Relaxed point defects in HfGe2F8 (C2/m)

Each is one defect in a periodic cell, named by the atoms that it adds and removes. Nearby atoms may have rearranged, and its site needn't be the most stable one. Unless it was free, the lattice is the bulk crystal's, which may come from another functional.

Hf in place of one F atom (F63Ge16Hf9, charge +4, atomic moments summing to 0.6 μB), loosely relaxed in r2SCAN+rVV10:
88
Lattice="9.2104 7.2395 0.1817 -9.2104 7.2395 -0.1817 6.514 0 10.0045" pbc="T T T"
Hf 0.013 7.261 0.064
Hf 4.547 3.609 0.23
Hf 4.576 10.879 0.217
F -4.574 7.225 0.281
F -1.288 10.711 0.335
F -1.268 3.833 0.372
F 3.996 7.226 0.474
F 1.249 13.216 0.487
F 1.251 1.084 0.619
F -1.751 7.4 1.048
F 5.507 9.387 1.113
F 5.528 5.027 1.169
F 0.73 5.778 1.211
F 0.729 8.724 1.246
F -3.936 4.92 1.29
F -3.833 9.436 1.345
F 2.879 10.6 1.283
Ge 0.81 10.789 1.306
Ge 0.824 3.692 1.352
F 2.918 3.799 1.397
Ge 5.641 7.239 1.614
F 8.184 7.098 1.82
Ge -3.497 7.556 2.028
F 0.226 7.201 3.609
Ge 2.336 7.2 3.552
Ge 6.912 10.78 3.647
Ge 2.438 14.4 3.604
Ge 6.968 3.772 3.689
F -2.218 5.855 3.719
F -2.134 8.577 3.68
F 4.808 10.642 3.715
F 4.867 3.754 3.79
F 2.504 2.182 3.884
F 2.401 5.075 3.877
F 2.527 12.3 3.868
F 9.583 7.158 3.953
F 7.028 8.642 4.027
F 7.009 5.813 4.059
F 2.31 9.306 4.154
F -4.763 7.262 4.376
F -0.185 3.468 4.482
F -0.147 11.043 4.502
F 4.287 7.221 4.615
Hf -1.347 7.166 4.874
Hf 3.257 3.639 4.995
Hf 3.312 10.835 5.034
Hf 7.959 7.26 5.069
F 6.772 3.626 5.541
F 1.883 6.948 5.513
F 6.696 10.896 5.487
F 11.41 7.215 5.625
F -0.516 5.739 5.955
F -0.175 8.469 6.002
F 4.086 2.209 6.11
F 4.196 5.077 6.094
F -2.886 7.407 6.082
F 4.191 9.46 6.144
F 4.172 12.301 6.06
F 1.694 3.719 6.235
F 8.713 5.835 6.306
F 6.302 7.159 6.291
F 8.727 8.551 6.332
F 1.725 10.987 6.261
Ge 4.169 0.028 6.416
Ge 8.793 3.834 6.519
Ge 4.375 7.11 6.472
Ge 8.781 10.853 6.496
Ge 1.5 8.083 7.022
F -1.406 7.282 8.213
Ge 5.503 3.784 8.531
Ge 5.497 10.653 8.488
Ge 10.216 7.433 8.582
F 3.261 3.925 8.674
F 3.195 10.278 8.743
F 5.698 12.895 8.745
F 5.757 5.938 8.836
F 5.791 8.579 8.794
F 5.681 1.632 8.907
F 10.312 4.897 9.002
F 10.276 9.399 8.995
F 8.292 7.337 9.082
F 0.764 5.263 9.196
F 0.686 9.188 9.352
F 7.574 3.761 9.518
Hf 0.088 7.185 9.54
F 7.524 10.653 9.458
F 13.127 7.222 9.957
Hf 15.296 7.211 9.996

Hf in place of one Ge atom (F64Ge15Hf9, charge +2), loosely relaxed in r2SCAN+rVV10:
88
Lattice="9.2104 7.2395 0.1817 -9.2104 7.2395 -0.1817 6.514 0 10.0045" pbc="T T T"
Hf -8.952 7.241 0.147
F -1.138 3.805 0.412
F -1.138 10.695 0.409
F 3.597 7.242 0.472
F -1.521 7.243 0.927
F 0.957 5.867 1.023
F 0.956 8.609 1.029
F 5.532 5.013 1.124
F -3.819 5.053 1.099
F -3.811 9.416 1.092
F 5.541 9.455 1.117
F 3.042 3.741 1.307
F 3.042 10.716 1.308
Ge 0.977 3.855 1.412
Ge 0.979 10.621 1.41
Ge 5.564 7.233 1.474
F 7.811 7.232 1.547
Ge -3.603 7.239 1.581
F 1.163 1.21 1.737
F -5.757 7.248 1.7
F 1.172 13.273 1.734
Ge 2.238 7.244 3.499
Hf 11.336 7.24 3.547
Ge 6.891 3.631 3.611
F 0.163 7.254 3.592
Ge 6.892 10.851 3.609
F 4.744 3.615 3.679
F -2.221 5.81 3.729
F -2.24 8.671 3.746
F 4.745 10.877 3.68
F 2.424 2.022 3.779
F 2.27 4.989 3.824
F 2.281 9.492 3.813
F 2.418 12.458 3.787
F 9.31 7.243 3.888
F 6.888 5.833 3.957
F 6.881 8.65 3.969
F -5.139 7.234 4.16
F -0.262 3.598 4.425
F -0.262 10.859 4.43
F 4.35 7.229 4.55
Hf 3.195 3.606 4.921
Hf -1.412 7.239 4.868
Hf 3.197 10.871 4.923
Hf 7.658 7.239 5.113
F 2.02 7.251 5.352
F 6.637 3.643 5.464
F 6.638 10.86 5.462
F 11.152 7.247 5.55
F -3.112 7.225 5.936
F 4.063 2.148 5.967
F 3.989 5.022 6.026
F -0.576 5.851 6.009
F -0.6 8.624 6.028
F 3.997 9.45 6.015
F 4.053 12.328 5.978
F 1.622 3.476 6.143
F 8.602 5.806 6.137
F 8.593 8.669 6.149
F 1.623 10.983 6.145
Ge 4.021 7.236 6.359
F 6.147 7.232 6.387
Ge 8.687 3.661 6.458
Ge 13.222 7.238 6.482
Ge 8.688 10.814 6.455
Ge 1.087 7.233 8.237
Ge 5.65 3.635 8.596
F 3.495 3.763 8.648
Ge 10.373 7.238 8.62
F 3.495 10.719 8.647
Ge 5.652 10.851 8.592
F 5.808 5.79 8.725
F 8.245 7.239 8.665
F 5.822 8.701 8.729
F 1.056 5.141 8.862
F 1.072 9.324 8.855
F 10.348 5.023 8.958
F 10.355 9.447 8.951
F 6.152 1.461 9.227
F -0.616 7.244 9.21
F 6.165 13.023 9.215
F 7.701 3.691 9.571
F 7.705 10.776 9.568
F 2.465 7.23 9.666
F 12.459 7.229 9.66
Hf 6.611 7.24 9.807
Hf 1.942 3.653 9.899
Hf 1.942 10.816 9.897

Ge in place of one F atom (F63Ge17Hf8, charge +1), relaxed in r2SCAN+rVV10:
88
Lattice="9.2104 7.2395 0.1817 -9.2104 7.2395 -0.1817 6.514 0 10.0045" pbc="T T T"
Hf -4.548 3.655 -0.076
Hf 0.021 14.462 0.038
Hf 4.608 3.662 0.122
F -5.831 7.493 0.304
F -1.146 3.659 0.409
F -1.107 10.805 0.447
F 3.469 7.318 0.537
F -3.579 5.069 0.968
F 0.93 5.783 1
F 0.891 8.632 1.041
F -3.676 9.484 0.97
F 5.44 5.087 1.245
F -1.48 7.169 1.192
F 5.55 9.475 1.187
F 0.971 13.103 1.156
F 0.8 1.361 1.251
F 3.022 3.607 1.339
Ge -3.509 7.249 1.305
Ge 0.887 3.672 1.401
Ge 0.928 10.728 1.392
F 3.095 10.8 1.356
F 7.663 7.168 1.475
Ge 5.553 7.272 1.561
Ge -6.059 6.362 2.644
Ge -2.288 3.709 3.524
Ge 6.888 3.626 3.644
Ge 2.28 7.222 3.564
F 4.674 3.446 3.686
F 0.205 7.342 3.689
F -2.223 5.918 3.799
F -2.215 8.764 3.788
F 4.724 10.832 3.809
F 2.073 2.155 3.865
F 2.281 4.959 3.86
F 7.143 5.978 3.933
F 6.984 8.747 4.019
F 2.349 9.328 3.967
F 2.323 12.152 4.002
Ge 10.417 7.613 4.062
F -4.96 6.989 4.319
F -0.301 10.867 4.45
F -0.299 3.673 4.524
F 4.411 7.162 4.644
Hf 3.141 3.552 4.941
Hf -1.39 7.323 4.935
Hf 3.238 10.71 5.123
Hf 7.718 7.343 5.207
F 2.082 7.14 5.435
F 6.579 3.727 5.464
F 6.615 10.964 5.544
F 11.208 7.441 5.784
F 4.003 2.043 5.949
F -0.522 5.923 6.02
F -0.55 8.768 6.036
F 4.019 4.917 6.051
F 8.806 5.932 6.081
F -3.012 7.35 6.078
F 1.606 3.529 6.235
F 4.058 9.304 6.222
F 1.576 10.768 6.243
F 3.996 12.18 6.187
F 8.522 8.802 6.327
Ge 8.707 3.674 6.492
Ge 4.031 7.08 6.461
F 6.235 7.178 6.476
Ge 13.218 7.225 6.567
Ge 8.7 10.934 6.578
Ge 0.973 7.346 8.492
Ge 5.6 3.547 8.568
F 3.501 3.612 8.622
F -1.168 7.309 8.551
Ge 5.578 10.884 8.587
F 8.145 7.227 8.678
Ge 10.306 7.277 8.712
F 1.107 9.533 8.739
F 3.502 10.965 8.704
F 5.691 5.779 8.843
F 1.081 5.14 8.931
F 5.65 8.634 8.883
F 5.616 1.412 8.998
F 10.275 5.107 9.036
F 10.321 9.499 8.985
F 5.683 13.01 8.969
F 3.065 7.261 9.46
F 7.674 3.508 9.575
F 7.713 10.833 9.575
F 12.311 7.24 9.712
Hf 6.575 7.207 9.883

Ge in place of one F atom (F63Ge17Hf8, charge +3), loosely relaxed in r2SCAN+rVV10:
88
Lattice="9.2104 7.2395 0.1817 -9.2104 7.2395 -0.1817 6.514 0 10.0045" pbc="T T T"
Hf -4.669 3.698 -0.087
F -1.12 10.783 0.244
F -0.839 3.547 0.268
F 3.926 7.241 0.452
F -5.864 7.33 0.593
F 0.312 13.139 0.918
Ge 1.252 3.95 0.995
F -3.727 5.035 1.038
F 0.877 8.751 1.006
F -1.574 7.446 1.143
F -3.706 9.526 1.051
F 3.23 4.251 1.183
F 5.744 5.082 1.213
F 0.846 5.856 1.169
F 5.389 9.388 1.156
Ge 0.792 10.958 1.301
F 3.016 10.955 1.347
Ge -3.688 7.378 1.35
Ge 5.501 7.397 1.65
F 8.108 8.097 1.646
Ge 0.308 2.007 3.02
Ge -2.236 10.819 3.471
F -2.226 5.773 3.611
Ge 2.358 7.139 3.578
F 0.239 7.247 3.558
Ge 6.739 10.966 3.617
F 4.765 3.596 3.712
Ge 2.545 14.006 3.656
F 2.229 2.166 3.814
F -2.234 8.591 3.781
F 4.8 10.899 3.805
F 2.264 4.909 3.947
F 2.517 9.285 3.876
F 7.061 5.77 4.017
F 2.366 12.087 4.014
F 9.317 7.463 4.143
F 6.936 8.597 4.208
F -4.841 6.859 4.295
F -0.072 3.26 4.507
F -0.215 10.732 4.483
F 4.363 7.024 4.68
Hf -1.323 7.159 4.798
Hf 3.251 3.53 4.984
Hf 3.249 10.631 5.14
Hf 7.649 7.129 5.337
F 2.025 7.179 5.414
F 6.67 3.564 5.496
F 6.781 11.012 5.466
F 11.368 7.009 5.638
F -0.434 5.625 5.763
F 4.076 1.953 5.871
F -2.926 7.032 6.011
F -0.565 8.508 6.02
F 4.252 9.251 6.115
F 4.034 4.878 6.185
F 4.077 12.112 6.167
F 1.685 3.444 6.278
F 8.709 5.728 6.271
F 1.676 10.542 6.306
Ge -0.52 10.718 6.328
Ge 4.211 14.305 6.42
Ge 3.976 7.063 6.51
F 8.497 8.553 6.472
F 6.122 6.938 6.56
Ge 8.816 10.848 6.622
Ge 5.491 3.693 8.414
Ge 5.702 10.776 8.384
F 5.416 1.508 8.525
Ge 10.22 7.301 8.517
F 3.575 10.697 8.522
F 5.605 12.998 8.544
F 3.52 3.617 8.746
F 5.805 8.625 8.71
F 1.088 5.095 8.785
F 10.674 5.187 8.818
Ge 0.77 7.504 8.762
F 8.282 7.139 8.931
F 5.574 5.861 9.007
F 10.217 9.465 9.006
F 0.99 9.554 9.098
F 7.97 4.199 9.237
F -1.494 7.968 9.232
F 2.835 7.39 9.469
F 7.708 10.979 9.488
Hf 2.158 11.016 9.883
F 13 7.186 10.004
Hf 6.52 7.302 9.966
Hf 15.141 7.263 9.957

Ge in place of one F atom (F63Ge17Hf8, charge -1), loosely relaxed in r2SCAN+rVV10:
88
Lattice="9.2104 7.2395 0.1817 -9.2104 7.2395 -0.1817 6.514 0 10.0045" pbc="T T T"
Hf -4.534 10.851 -0.028
Hf 0.007 7.445 0.081
F -1.095 3.761 0.42
F 3.388 7.241 0.431
F -1.08 11.053 0.464
F -3.839 4.904 0.943
F 5.646 9.368 0.853
F 0.917 13.502 0.937
F 0.768 1.653 1.006
Ge -6.173 6.058 1.02
F 0.864 5.98 1.072
F 5.582 4.988 1.197
F 0.834 8.767 1.243
F -3.66 9.434 1.234
F 3.21 9.969 1.228
Ge 5.46 7.405 1.347
F -1.602 7.539 1.321
F 7.558 7.505 1.305
Ge 0.95 3.743 1.399
F 3.107 3.828 1.365
Ge -3.573 7.469 1.549
Ge 1.519 11.049 1.468
F 2.699 2.324 3.524
F 0.349 7.252 3.515
Ge 2.412 7.354 3.518
F -1.974 5.719 3.572
Ge 6.865 10.799 3.64
Ge 2.323 14.321 3.572
F 4.978 3.735 3.726
Ge 7.042 3.719 3.695
F 2.424 5.15 3.836
F 8.973 6.773 3.752
F -2.268 8.44 3.779
F 4.655 11.085 3.81
F 2.407 9.545 3.956
F 6.685 5.628 4.233
F 6.831 8.602 4.151
F -0.35 3.422 4.301
F -5.064 7.069 4.295
F 2.259 12.356 4.253
F 4.406 7.241 4.62
F -0.125 10.968 4.59
Hf 3.3 3.65 4.816
Hf -1.219 7.119 4.797
Hf 7.717 7.133 5.168
Hf 3.244 10.868 5.203
F 2.083 7.324 5.356
F 6.785 3.385 5.543
F 6.623 11 5.461
F -0.198 5.627 5.734
F -0.41 8.624 5.834
F 1.625 3.46 5.907
F 4.085 2.236 5.962
F 4.065 5.045 6.058
F -2.594 6.848 6.114
F 8.777 8.498 6.106
F 4.246 9.436 6.119
Ge -0.381 3.599 6.193
F 8.472 5.757 6.388
F 11.507 7.372 6.412
F 1.687 10.566 6.411
Ge -0.491 10.688 6.388
F 3.939 12.301 6.381
Ge 4.07 7.203 6.453
F 6.14 7.189 6.466
Ge 13.332 7.31 6.664
F 1.186 4.711 8.281
F -1.204 7.595 8.502
Ge 5.554 3.928 8.568
Ge 10.087 7.228 8.554
F 5.539 1.712 8.712
F 3.55 3.712 8.66
Ge 0.973 7.188 8.7
F 7.933 7.584 8.721
F 10.446 9.276 8.732
F 3.526 10.611 8.737
Ge 5.676 10.91 8.685
F 10.389 4.838 8.899
F 5.614 13.25 8.885
F 5.572 8.842 8.994
F 5.496 6.033 9.08
F 0.998 9.22 9.286
F 12.204 7.149 9.505
F 7.754 3.814 9.579
F 7.885 10.888 9.594
F 2.953 7.353 9.676
Hf 6.37 0.309 9.814
Hf 11.034 10.826 9.929

Ge in place of one F atom (F63Ge17Hf8, charge -3), loosely relaxed in r2SCAN+rVV10:
88
Lattice="9.2104 7.2395 0.1817 -9.2104 7.2395 -0.1817 6.514 0 10.0045" pbc="T T T"
Hf -0.031 7.312 0.038
Hf -4.562 10.809 0.01
Hf 0.1 0.052 0.106
F -1.262 10.721 0.411
F -1.086 3.588 0.493
F 3.417 7.211 0.533
Ge -6.361 6.266 0.906
F 1.022 8.675 0.927
F -3.414 4.873 0.952
F 0.922 1.597 1.064
F 5.627 4.969 1.142
F 5.529 9.455 1.068
F 0.807 5.882 1.184
F -1.475 7.511 1.312
F 7.591 7.847 1.301
F -4 9.443 1.298
F 3.166 10.289 1.308
Ge 0.939 3.758 1.439
F 3.037 3.947 1.361
Ge 5.635 7.504 1.417
Ge -3.877 6.898 1.492
Ge 1.354 11.417 1.487
F -0.187 13.077 1.454
F 2.763 2.252 3.532
F -1.788 5.728 3.498
Ge 2.454 7.374 3.508
F 0.424 7.48 3.518
Ge 2.292 14.356 3.492
Ge 7.007 3.727 3.572
F 4.936 3.973 3.732
F 8.959 7.676 3.746
Ge 6.95 10.762 3.692
F 4.778 11.04 3.835
F 2.308 5.076 3.9
F -2.226 8.59 3.855
F 2.502 9.455 3.934
F 6.995 5.783 3.981
F 2.335 12.231 4.094
F -5.03 7.061 4.298
F -0.265 3.357 4.422
F 6.594 8.729 4.365
F -0.126 10.821 4.45
F 4.457 7.092 4.655
Hf -1.188 7.173 4.727
Hf 3.29 3.619 4.816
Hf 7.732 7.262 5.172
Hf 3.298 10.84 5.167
F 2.143 7.32 5.362
F 6.779 3.629 5.454
F 6.73 11.124 5.506
F -0.113 5.714 5.674
F 4.225 2.241 5.891
F -2.61 6.731 5.949
F -0.464 8.643 5.918
F 1.684 3.362 5.994
F 8.81 5.853 6.045
F 3.975 4.995 6.138
F 4.268 9.394 6.085
Ge -0.336 3.684 6.279
F 1.667 10.588 6.299
Ge -0.468 10.745 6.272
F 3.922 12.281 6.348
F 6.189 6.897 6.447
F 11.554 7.458 6.423
F 8.491 8.627 6.386
Ge 4.165 0.081 6.453
Ge 4.1 7.091 6.486
F 1.321 4.853 8.318
F -1.321 7.427 8.363
Ge 5.582 3.604 8.644
F 3.341 10.521 8.649
F 3.549 3.494 8.722
F 8.019 6.939 8.747
Ge 10.095 7.15 8.695
Ge 0.811 7.267 8.664
F 5.821 8.674 8.738
Ge 5.708 10.914 8.689
F 5.749 1.497 8.917
F 10.33 9.486 8.915
F 10.352 4.963 8.975
F 5.69 13.155 8.973
F 5.485 5.847 9.064
F 0.831 9.327 9.157
F 7.621 11.187 9.547
F 7.706 3.798 9.601
F 12.267 7.272 9.581
F 2.888 7.263 9.655
Hf 1.835 3.735 9.85

Ge in place of one F atom (F63Ge17Hf8, charge +2, atomic moments summing to 0.6 μB), loosely relaxed in r2SCAN+rVV10:
88
Lattice="9.2104 7.2395 0.1817 -9.2104 7.2395 -0.1817 6.514 0 10.0045" pbc="T T T"
Hf -4.578 3.686 -0.076
Hf 0.013 0.007 0.013
F -5.828 7.288 0.303
F -1.106 10.762 0.449
F -1.143 3.448 0.469
F 3.479 7.196 0.547
F -3.617 5.09 0.959
F -3.771 9.497 1.048
F 0.924 1.414 1.094
F 5.531 5.091 1.123
F 0.933 8.657 1.072
F 0.886 13.139 1.215
F 3.045 3.788 1.329
F 0.791 5.882 1.252
Ge -3.533 7.394 1.317
F -1.539 7.514 1.281
F 5.402 9.511 1.279
Ge 0.931 3.695 1.426
F 7.666 7.344 1.439
Ge 0.896 10.808 1.396
F 3.082 11.135 1.373
Ge 5.533 7.285 1.504
Ge -6.111 6.338 2.707
Ge -2.297 3.661 3.411
Ge 2.264 7.244 3.487
Ge 6.873 3.661 3.551
F 2.357 2.178 3.733
F 4.769 3.691 3.724
F -2.121 5.928 3.686
F 6.887 5.881 3.739
F 0.32 7.45 3.829
F -2.3 8.7 3.834
F 4.794 10.943 3.816
F 2.264 4.976 3.948
F 6.856 8.713 3.921
F 2.548 9.314 3.868
F 2.382 12.151 4.032
Ge 10.344 7.862 4.098
F -5 6.93 4.321
F -0.196 10.731 4.372
F -0.229 3.463 4.464
Hf -1.414 7.29 4.926
Hf 3.203 3.577 4.981
F 4.958 7.186 4.972
Hf 7.099 7.206 5.208
Hf 3.317 10.674 5.156
F 6.703 3.798 5.422
F 2.411 7.201 5.398
F 8.712 6.14 5.532
F 6.699 10.996 5.48
F 11.121 7.636 5.755
F 4.18 2.051 5.865
F -0.525 5.839 5.936
F 3.99 4.994 6.139
F -3.046 7.164 6.065
F -0.704 8.787 6.094
F 1.685 3.342 6.207
F 8.09 8.651 6.2
F 4.237 9.314 6.211
F 1.648 10.533 6.204
Ge -0.489 10.879 6.186
F 3.981 12.177 6.236
Ge 8.611 10.79 6.471
Ge 13.276 7.238 6.586
Ge 4.024 7.03 6.678
F 6.284 6.64 6.896
F -1.145 7.14 8.53
Ge 0.933 7.283 8.481
Ge 5.599 3.592 8.637
Ge 5.597 10.872 8.59
F 3.489 3.515 8.661
Ge 10.237 7.311 8.708
F 3.51 10.766 8.686
F 5.733 1.399 8.838
F 1.16 5.123 8.764
F 8.112 7.084 8.807
F 5.734 8.635 8.834
F 10.385 5.096 8.894
F 0.976 9.494 8.856
F 5.619 13.013 9.02
F 10.18 9.481 9.129
F 5.475 5.753 9.214
F 3.093 7.388 9.49
F 7.669 3.75 9.588
F 7.703 10.91 9.58
F 12.292 7.361 9.66
Hf 6.534 7.235 9.981
Hf 11.11 3.681 10.068

Ge in place of one F atom (F63Ge17Hf8, charge +4, atomic moments summing to 0.8 μB), loosely relaxed in r2SCAN+rVV10:
88
Lattice="9.2104 7.2395 0.1817 -9.2104 7.2395 -0.1817 6.514 0 10.0045" pbc="T T T"
Hf 4.463 10.825 0.149
F -0.813 3.698 0.3
F -1.242 10.767 0.326
F 3.943 7.209 0.394
F -5.827 7.213 0.517
F 6.649 7.177 0.453
Ge 1.072 3.782 0.889
F -3.848 5.04 1.028
F 0.851 8.648 1
F 0.863 5.631 1.053
F -3.822 9.529 1.086
F 2.989 4.024 1.18
F 5.43 5.109 1.238
F -1.536 7.128 1.173
F 0.164 13.142 1.162
Ge -3.71 7.202 1.335
F 5.279 9.344 1.267
Ge 0.762 10.791 1.408
F 2.917 10.853 1.377
F 8.573 8.483 1.643
Ge 5.274 7.272 1.821
Ge 0.9 1.798 2.581
Ge -2.287 3.617 3.304
F -0.008 2.98 3.578
F 0.258 7.234 3.635
Ge 2.344 7.154 3.641
Ge 2.656 14.063 3.65
Ge 6.933 3.64 3.697
F -2.185 5.833 3.702
F 2.43 2.193 3.843
F -2.205 8.672 3.842
F 4.704 3.776 3.85
F 9.372 7.686 3.934
F 2.564 9.383 3.875
F 4.982 10.866 3.946
F 2.587 12.146 3.892
F 2.237 5.042 3.982
F 7.142 5.932 3.958
F 6.827 8.718 4.055
F -4.804 7.017 4.323
F -0.225 10.818 4.413
F 4.394 6.976 4.737
Hf -1.326 7.201 4.856
Hf 3.181 3.651 5.075
Hf 3.335 10.685 5.117
Hf 7.729 7.345 5.213
F 7.274 10.934 5.372
F 6.688 3.688 5.541
F 2.073 7.304 5.477
F 11.351 6.977 5.582
F -0.458 5.738 5.937
F 1.351 3.512 6.007
F -0.571 8.642 6.033
F 3.965 2.156 6.099
F -2.951 7.093 6.085
F 8.77 5.976 6.181
F 4.288 9.317 6.156
F 1.723 10.693 6.243
F 4.149 12.22 6.159
F 8.59 8.794 6.327
Ge -0.452 10.8 6.268
F 3.849 4.93 6.404
F 6.248 7.223 6.489
Ge 4.237 14.3 6.466
Ge 4.067 7.172 6.558
Ge 8.695 10.923 6.848
Ge 5.382 3.584 8.327
Ge 10.179 7.157 8.457
Ge 5.598 10.75 8.496
F 3.473 10.792 8.567
F 5.509 12.988 8.616
F 5.405 1.506 8.712
Ge 0.836 7.357 8.671
F 1.035 4.984 8.79
F 5.67 5.825 8.806
F 5.68 8.592 8.828
F 3.489 3.525 8.855
F 10.417 5.12 8.861
F 8.266 7.071 8.903
F 0.981 9.447 9.011
F 10.184 9.446 8.958
F -1.446 7.65 9.083
F 7.907 3.743 9.167
F 2.907 7.3 9.472
F 7.598 10.959 9.586
Hf 6.488 7.206 9.934
Hf 2.013 10.929 9.898
Hf 15.184 7.182 10.051

Ge in place of one F atom (F63Ge17Hf8, charge -2, atomic moments summing to 0.6 μB), loosely relaxed in r2SCAN+rVV10:
88
Lattice="9.2104 7.2395 0.1817 -9.2104 7.2395 -0.1817 6.514 0 10.0045" pbc="T T T"
Hf 0.046 0.105 0.032
Hf -4.586 10.638 0.021
Hf 0.086 7.366 0.067
F -1.192 3.65 0.412
F -1.295 10.695 0.407
F 3.533 7.036 0.522
F -3.681 4.79 0.789
F 0.951 1.614 1.04
Ge -6.426 6.447 0.988
F 1.17 8.69 0.966
F 5.587 4.796 1.143
F 5.439 9.238 1.142
F 3.161 10.542 1.142
F 0.867 5.894 1.2
F -1.413 7.654 1.247
F 7.63 7.901 1.317
F -4.129 9.231 1.349
F 2.957 3.764 1.353
F -0.227 13.08 1.364
Ge 0.928 3.74 1.472
Ge -3.837 6.934 1.463
Ge 5.699 7.271 1.45
Ge 1.288 11.547 1.545
Ge -2.197 10.92 3.427
F -1.802 5.73 3.521
Ge 2.434 7.441 3.522
F 0.398 7.472 3.546
Ge 2.36 14.469 3.629
F 2.655 2.321 3.659
Ge 6.929 10.819 3.671
F 4.915 3.948 3.754
F 9.114 7.488 3.818
F -2.216 8.609 3.818
F 4.782 11.19 3.841
F 2.341 5.138 3.919
F 2.534 9.572 3.887
F 6.993 5.766 4.007
F 2.312 12.387 4.185
F -5.016 7.14 4.306
F 6.701 8.697 4.269
F -0.242 3.401 4.424
F -0.136 10.827 4.458
F 4.463 7.163 4.657
Hf -1.221 7.191 4.756
Hf 3.291 3.709 4.896
Hf 7.747 7.239 5.171
Hf 3.298 10.917 5.166
F 2.142 7.428 5.371
F 6.779 3.594 5.481
F 6.73 11.1 5.503
F -0.205 5.742 5.748
F 4.245 2.269 5.898
F -2.72 6.856 5.92
F -0.474 8.645 5.928
F 4.311 9.481 6.042
F 1.696 3.484 6.092
F 8.765 5.817 6.116
F 4 5.077 6.188
Ge -0.393 3.66 6.274
F 11.507 7.607 6.261
F 8.533 8.627 6.343
F 1.68 10.604 6.289
Ge -0.462 10.751 6.288
F 3.891 12.351 6.385
Ge 4.094 0.179 6.498
F 6.203 6.973 6.457
Ge 4.136 7.209 6.488
F -1.306 7.475 8.339
F 3.568 3.247 8.511
Ge 5.72 3.677 8.609
F 1.131 4.727 8.555
Ge 0.796 7.236 8.613
Ge 10.154 6.927 8.672
F 6.037 8.758 8.731
F 3.28 10.293 8.674
Ge 5.746 10.91 8.7
F 8.146 6.962 8.761
F 10.299 9.172 8.829
F 5.776 1.583 8.87
F 5.673 13.249 8.886
F 10.286 4.749 9.011
F 5.594 5.939 9.06
F 0.761 9.212 9.116
F 7.63 3.801 9.594
F 12.39 7.128 9.62
F 2.866 7.253 9.621
F 7.557 11.323 9.595
Hf 11.18 10.618 9.864

Ge in place of one F atom (F63Ge17Hf8, charge -4, atomic moments summing to 0.6 μB), loosely relaxed in r2SCAN+rVV10:
88
Lattice="9.2104 7.2395 0.1817 -9.2104 7.2395 -0.1817 6.514 0 10.0045" pbc="T T T"
Hf -9.056 7.232 -0.02
Hf -0.04 7.307 0.039
Hf -4.581 10.772 -0.025
F -1.331 10.698 0.36
F -1.093 3.563 0.484
F 3.48 7.153 0.512
Ge -6.427 5.975 0.645
F -3.438 4.738 0.901
F 5.655 4.968 1.006
F 1.009 8.623 1.015
F 5.487 9.354 1.143
F 0.983 1.532 1.157
F 0.798 5.869 1.161
F 3.036 4.011 1.322
F -1.503 7.567 1.273
F 7.64 7.81 1.347
F 3.139 10.191 1.285
Ge 0.95 3.753 1.439
Ge 5.669 7.406 1.434
F -3.964 9.539 1.393
Ge 1.282 11.287 1.44
F -0.221 13.006 1.475
Ge -4.061 7.128 1.667
Ge -6.528 7.37 2.657
F 2.424 2.655 3.506
Ge 2.424 7.412 3.538
Ge 6.964 3.785 3.616
F -1.847 5.765 3.591
F 0.389 7.465 3.602
F 4.857 4.151 3.717
Ge 6.909 10.833 3.705
F 4.757 11.08 3.838
F 9.225 7.632 3.866
F -2.251 8.601 3.902
F 2.441 9.526 3.893
F 2.263 5.275 4.017
F 7.089 5.833 3.996
F 2.26 12.244 4.075
F 6.746 8.711 4.291
F -0.278 3.44 4.451
F -4.691 6.756 4.488
F -0.226 10.866 4.466
F 4.475 7.104 4.648
Hf -1.237 7.202 4.821
Hf 3.262 3.743 4.854
Hf 3.22 10.928 5.113
Hf 7.877 7.295 5.177
F 2.188 7.478 5.409
F 6.673 3.692 5.465
F 6.679 11.109 5.526
F 4.201 2.217 5.661
F -0.102 5.761 5.735
F -0.451 8.691 5.943
F 1.668 3.383 6.046
F 11.503 7.389 6.049
F 4.232 9.414 5.982
F 8.81 5.841 6.148
F 3.925 5.058 6.235
F -2.548 6.824 6.167
Ge -0.313 3.714 6.305
F 1.591 10.559 6.263
Ge -0.465 10.771 6.316
F 6.266 7.035 6.407
F 8.565 8.681 6.412
Ge 4.154 7.248 6.475
F 3.776 12.214 6.494
Ge 13.256 7.247 6.576
F 1.551 4.742 8.257
F -1.249 7.581 8.459
Ge 5.547 3.443 8.639
Ge 0.908 7.207 8.609
F 3.251 10.288 8.618
Ge 5.683 10.837 8.638
F 3.561 3.185 8.731
Ge 10.148 7.19 8.676
F 5.851 8.697 8.728
F 8.078 7.065 8.774
F 10.357 4.859 8.888
F 10.277 9.352 8.905
F 5.763 1.472 8.979
F 5.505 5.896 9.023
F 5.838 13.146 8.95
F 0.785 9.229 9.293
F 7.531 10.908 9.463
F 7.711 3.719 9.599
F 12.324 7.272 9.593
F 2.71 7.424 9.78
Hf 1.85 3.636 9.857
